Relaxed structures from a DFT study of Sb on Al's site in Al2O3 (R-3c)

They can include metastable forms, forms that only their symmetry keeps from distorting, and reference structures, such as a clean host or a free molecule. Many lattices were held, and may come from another functional. Learned potentials proposed many of the starting structures, and made any amorphous part.

A supercell with the defect (75 Al, 114 O and 1 Sb atoms, charge -2), relaxed in r2SCAN:
190
Lattice="4.7596 10.9917 -4.3321 7.1393 -9.6178 -4.3321 -11.8989 -1.374 -4.3321" pbc="T T T"
Al -0.021 -0.006 -11.091
Al -0.022 -2.735 -10.591
Al -2.381 1.348 -10.591
Al 2.371 1.366 -10.595
O -3.115 -5.396 -9.756
O -0.904 -4.174 -9.828
O -3.095 -2.877 -9.784
O 1.641 -2.857 -9.75
O -0.72 -1.242 -9.784
O -3.324 -0.003 -9.784
O 1.471 0 -9.756
O -0.693 1.303 -9.828
O 4.021 -1.257 -9.749
O 6.19 0.008 -9.733
O 4.018 1.267 -9.748
O -3.107 2.849 -9.75
O 1.652 2.836 -9.744
O -0.931 4.122 -9.747
O -3.137 5.357 -9.739
Al -4.757 -5.496 -8.903
Al 0.001 -5.484 -8.917
Al 2.379 -1.372 -8.903
Al 7.142 -1.371 -8.913
Al -4.761 2.745 -8.903
Al -0.011 2.743 -8.917
Al 4.756 2.744 -8.906
Al -2.443 6.845 -8.903
Al -2.38 -1.374 -8.735
Al -2.376 -4.133 -8.469
Al -4.771 0.001 -8.469
Al 0.007 0.008 -8.469
Al 9.519 -0.001 -8.536
Al -4.762 -8.246 -8.417
Al 2.38 -4.114 -8.418
Al 4.762 -0.002 -8.417
Al -2.387 4.117 -8.418
Al 2.368 4.068 -8.424
Al -4.771 8.255 -8.418
O -1.523 -2.739 -7.778
O -3.99 -1.434 -7.779
O -1.626 0.05 -7.779
O -3.83 -9.624 -7.595
O -6.417 -8.353 -7.593
O -1.669 -8.35 -7.583
O -4.038 -6.772 -7.577
O 0.721 -6.746 -7.577
O -6.225 -5.512 -7.588
O -1.465 -5.509 -7.59
O 3.303 -5.474 -7.56
O -4.043 -4.265 -7.605
O 0.741 -4.244 -7.584
O 5.499 -4.218 -7.583
O -6.424 -2.642 -7.584
O 3.126 -2.636 -7.588
O 7.87 -2.642 -7.592
O 0.955 -1.369 -7.604
O 5.683 -1.382 -7.593
O 10.443 -1.37 -7.621
O -6.418 -0.1 -7.59
O 3.123 -0.112 -7.576
O 7.871 -0.115 -7.621
O -4.052 1.511 -7.604
O 0.743 1.485 -7.59
O 5.489 1.494 -7.595
O 10.244 1.484 -7.621
O 3.306 2.729 -7.582
O 8.057 2.748 -7.592
O -6.225 2.76 -7.577
O -1.455 2.762 -7.584
O -4.04 4.025 -7.588
O 0.721 3.997 -7.577
O 5.485 4.008 -7.578
O 3.104 5.535 -7.575
O -6.405 5.612 -7.594
O -1.671 5.596 -7.56
O -3.857 6.87 -7.583
O -6.408 8.135 -7.592
O -1.693 8.124 -7.57
O -4.03 9.733 -7.579
O 0.91 6.829 -7.521
Al -4.731 -2.735 -6.802
Al -0.025 -2.731 -6.802
Al 9.525 -2.728 -6.759
Al -2.382 1.343 -6.802
Al 7.154 1.358 -6.759
Al -7.136 -6.886 -6.735
Al -2.393 -6.871 -6.737
Al 2.367 -6.85 -6.719
Al 4.772 -2.738 -6.735
Al -7.133 1.385 -6.737
Al 2.386 1.362 -6.737
Al -4.775 5.501 -6.735
Al -0.011 5.475 -6.719
Al 4.753 5.481 -6.729
Al -2.388 9.63 -6.729
Al -0.009 -5.485 -6.268
Al 4.772 -5.496 -6.255
Al -7.125 -1.373 -6.268
Al 7.162 -1.362 -6.259
Al -0.006 2.734 -6.268
Al 4.771 2.743 -6.263
Al -9.521 2.759 -6.263
Al -2.386 6.88 -6.255
Al 7.133 6.858 -6.255
Al 2.387 -9.616 -6.22
Al -4.779 -5.481 -6.248
Al 2.376 -1.399 -6.248
Al -4.737 2.756 -6.248
Al 2.374 6.874 -6.22
Sb -2.38 -1.374 -5.494
O 6.357 0.121 -5.496
O 4.034 -9.711 -5.438
O 1.64 -8.132 -5.398
O 6.431 -8.113 -5.401
O -0.92 -6.877 -5.42
O 3.841 -6.859 -5.41
O -3.12 -5.679 -5.404
O 1.646 -5.623 -5.408
O 6.421 -5.603 -5.417
O -5.621 -4.066 -5.417
O -0.739 -4 -5.422
O 4.068 -4.022 -5.407
O -3.522 -3.131 -5.374
O 1.572 -2.836 -5.417
O -8.072 -2.737 -5.407
O 6.225 -2.741 -5.418
O -10.241 -1.477 -5.398
O -5.473 -1.482 -5.422
O -0.288 -1.486 -5.375
O 4.035 -1.494 -5.415
O -7.875 0.112 -5.421
O 1.718 0.137 -5.404
O -3.33 0.493 -5.374
O -10.431 1.382 -5.416
O -5.737 1.419 -5.403
O -0.927 1.358 -5.422
O 3.857 1.386 -5.412
O -7.889 2.647 -5.411
O 1.655 2.641 -5.421
O 6.403 2.647 -5.424
O -3.09 2.779 -5.417
O -5.484 4.24 -5.415
O -0.713 4.236 -5.408
O 4.033 4.219 -5.416
O -3.311 5.533 -5.407
O 1.462 5.485 -5.398
O 6.217 5.484 -5.417
O 4.037 6.73 -5.401
O -0.74 6.755 -5.41
O 1.633 8.348 -5.438
O 6.418 8.346 -5.41
O 3.852 9.605 -5.438
Al 4.761 -8.249 -4.58
Al 2.432 -4.165 -4.571
Al -9.52 0.005 -4.574
Al 4.77 -0.008 -4.585
Al 2.385 4.12 -4.574
Al -2.369 4.188 -4.571
Al 4.755 8.244 -4.581
Al -2.372 -4.242 -4.519
Al -4.867 0.052 -4.519
Al 0.099 0.066 -4.519
Al 2.376 -6.886 -4.086
Al -4.833 -2.833 -4.087
Al 0.11 -2.77 -4.087
Al 4.767 -2.752 -4.086
Al -7.18 1.41 -4.091
Al 2.432 1.39 -4.092
Al -2.416 1.48 -4.087
Al 0.016 5.5 -4.086
Al 4.76 5.498 -4.085
O 3.117 -5.402 -3.251
O 3.1 5.38 -3.263
O 0.95 -4.155 -3.238
O -1.557 -3 -3.199
O 3.128 -2.873 -3.228
O -4.199 -1.274 -3.198
O 0.77 -1.253 -3.189
O -6.277 0.039 -3.243
O 3.317 0 -3.245
O -1.383 0.151 -3.198
O -4.059 1.293 -3.189
O 0.793 1.294 -3.243
O -1.637 2.899 -3.238
O 3.123 2.871 -3.25
O 0.925 4.119 -3.247
Al -2.38 -1.374 -2.754
Al 2.403 -1.374 -2.387
Al 0.016 2.748 -2.397
Al -0.002 -0.008 -1.888
